Relaxed structures: F-43m AlSb(100) on Fm-3m SrSe(100)

2 cells of AlSb(100) on 2 of SrSe(100), with [001] along [001]; the film is strained by +1.4% and +1.4% in the plane and −1.5% along its normal. The learned potential PET-MAD placed the film on the substrate, for up to three pairs of terminations. DFT then relaxed up to 6 Å on each side of the interface, with the rest of the substrate held and the rest of the film rigid, and the same atoms of each slab alone.

The interface (16 Al, 16 Sb, 12 Se and 12 Sr atoms), relaxed in r2SCAN+rVV10:
56
Lattice="4.4203 4.4203 0 -4.4203 4.4203 0 0 0 53.76" pbc="T T F"
Se 0.001 0.004 6.763
Sr -2.209 2.214 6.845
Sr 2.212 2.214 6.845
Se 0.001 4.425 6.763
Sr 0.005 0.005 9.882
Se -2.21 2.214 9.908
Se 2.211 2.214 9.908
Sr 0.005 4.425 9.882
Se 0 0 13.018
Sr -2.21 2.21 13.018
Sr 2.21 2.21 13.018
Se 0 4.42 13.018
Sr 0 0 16.144
Se -2.21 2.21 16.144
Se 2.21 2.21 16.144
Sr 0 4.42 16.144
Sr 2.209 6.605 19.248
Sr 2.208 2.232 19.261
Se -4.397 4.423 19.263
Se -0.027 4.423 19.262
Se 2.207 2.309 22.266
Sr -4.347 4.422 22.386
Sr -0.079 4.422 22.385
Se 2.207 6.567 22.558
Al 2.206 5.635 24.899
Sb 0.237 0.791 25.64
Sb -0.246 5.211 25.64
Al 0.026 3.022 27.19
Al -0.036 7.442 27.191
Sb -2.215 2.98 28.695
Sb 2.205 2.983 28.733
Al -2.215 5.192 30.229
Al 2.206 5.192 30.229
Sb -0.004 0.772 31.748
Sb -0.004 5.192 31.748
Al -0.004 2.982 33.267
Al -0.004 7.402 33.267
Sb -2.214 2.982 34.786
Sb 2.206 2.982 34.786
Al -2.215 5.192 36.304
Al 2.206 5.192 36.304
Sb -0.004 0.772 37.823
Sb -0.004 5.192 37.823
Al -0.004 2.982 39.342
Al -0.004 7.402 39.342
Sb -2.214 2.982 40.861
Sb 2.206 2.982 40.861
Al -2.215 5.192 42.38
Al 2.206 5.192 42.38
Sb 0.031 0.774 43.895
Sb -0.039 5.194 43.896
Al -0.007 2.983 45.465
Al -0.004 7.406 45.461
Al -2.203 5.195 46.365
Sb -2.216 2.726 47.031
Sb 2.206 3.248 47.026

The strained slab of F-43m AlSb(100) alone (16 Al and 16 Sb atoms), relaxed in r2SCAN+rVV10:
32
Lattice="4.4203 4.4203 0 -4.4203 4.4203 0 0 0 34.56" pbc="T T F"
Sb 0.285 0.78 6.515
Sb -0.288 5.201 6.515
Al 2.209 5.204 6.842
Al -0.004 2.99 8.128
Al -0.006 7.41 8.128
Sb -2.216 2.978 9.687
Sb 2.205 2.998 9.689
Al -2.217 5.198 11.204
Al 2.203 5.198 11.204
Sb -0.007 0.777 12.723
Sb -0.007 5.198 12.723
Al -0.007 2.988 14.242
Al -0.007 7.408 14.242
Sb -2.217 2.988 15.761
Sb 2.203 2.988 15.761
Al -2.217 5.198 17.28
Al 2.203 5.198 17.28
Sb -0.007 0.777 18.799
Sb -0.007 5.198 18.799
Al -0.007 2.988 20.317
Al -0.007 7.408 20.317
Sb -2.217 2.988 21.836
Sb 2.203 2.988 21.836
Al -2.217 5.198 23.355
Al 2.203 5.198 23.355
Sb 0.028 0.779 24.87
Sb -0.042 5.2 24.871
Al -0.01 2.989 26.44
Al -0.007 7.412 26.436
Al -2.206 5.201 27.34
Sb -2.219 2.732 28.006
Sb 2.203 3.253 28.001

The interface (16 Al, 16 Sb, 12 Se and 12 Sr atoms), relaxed in r2SCAN+rVV10:
56
Lattice="4.4203 4.4203 0 -4.4203 4.4203 0 0 0 57.6" pbc="T T F"
Se 0.001 0.004 7.054
Sr -2.209 2.214 7.135
Sr 2.212 2.214 7.135
Se 0.001 4.425 7.054
Sr 0.005 0.005 10.173
Se -2.21 2.214 10.198
Se 2.211 2.214 10.198
Sr 0.005 4.425 10.173
Se 0 0 13.309
Sr -2.21 2.21 13.309
Sr 2.21 2.21 13.309
Se 0 4.42 13.309
Sr 0 0 16.434
Se -2.21 2.21 16.434
Se 2.21 2.21 16.434
Sr 0 4.42 16.434
Se 0.001 0.004 19.563
Sr -2.208 2.216 19.565
Sr 2.212 2.212 19.564
Se 0.003 4.424 19.562
Sr -0.005 0.006 22.661
Se -2.207 2.209 22.683
Se 2.213 2.224 22.681
Sr 0.011 4.427 22.66
Sb -2.204 4.448 25.49
Al -2.198 2.917 27.548
Al -2.198 5.976 27.547
Sb 0.012 2.235 28.904
Sb 0.013 6.654 28.904
Al -0.006 0.025 30.442
Al 0.03 4.444 30.442
Sb -2.198 4.444 31.96
Sb 2.222 4.444 31.96
Al -2.198 2.234 33.478
Al 2.222 2.234 33.478
Sb 0.012 2.234 34.997
Sb 0.012 6.654 34.997
Al 0.012 0.024 36.516
Al 0.012 4.444 36.516
Sb -2.198 4.444 38.035
Sb 2.222 4.444 38.035
Al -2.198 2.234 39.554
Al 2.222 2.234 39.554
Sb 0.012 2.234 41.073
Sb 0.012 6.654 41.073
Al 0.012 0.024 42.592
Al 0.012 4.444 42.592
Sb -2.198 4.444 44.111
Sb 2.222 4.444 44.111
Al -2.199 2.253 45.616
Al -2.2 6.633 45.626
Sb 0.005 2.25 47.151
Sb 0.02 6.671 47.152
Al 0.651 4.46 48.514
Al 3.78 4.46 48.509
Sb 2.221 4.338 50.515

The strained slab of F-43m AlSb(100) alone (16 Al and 16 Sb atoms), relaxed in r2SCAN+rVV10:
32
Lattice="4.4203 4.4203 0 -4.4203 4.4203 0 0 0 38.4" pbc="T T F"
Sb -2.4 4.45 6.713
Al -2.173 2.891 8.687
Al -2.172 6.009 8.686
Sb 0.038 2.257 10.065
Sb 0.038 6.641 10.066
Al -0.003 0.029 11.593
Al 0.03 4.449 11.616
Sb -2.196 4.446 13.122
Sb 2.225 4.446 13.122
Al -2.196 2.235 14.641
Al 2.225 2.235 14.641
Sb 0.014 2.235 16.16
Sb 0.015 6.656 16.16
Al 0.015 0.025 17.679
Al 0.015 4.446 17.679
Sb -2.196 4.446 19.198
Sb 2.225 4.446 19.198
Al -2.196 2.235 20.716
Al 2.225 2.235 20.716
Sb 0.014 2.235 22.235
Sb 0.015 6.656 22.235
Al 0.015 0.025 23.754
Al 0.015 4.446 23.754
Sb -2.196 4.446 25.273
Sb 2.225 4.446 25.273
Al -2.196 2.255 26.778
Al -2.198 6.634 26.788
Sb 0.007 2.252 28.314
Sb 0.022 6.673 28.314
Al 0.653 4.462 29.677
Al 3.782 4.462 29.672
Sb 2.223 4.34 31.678
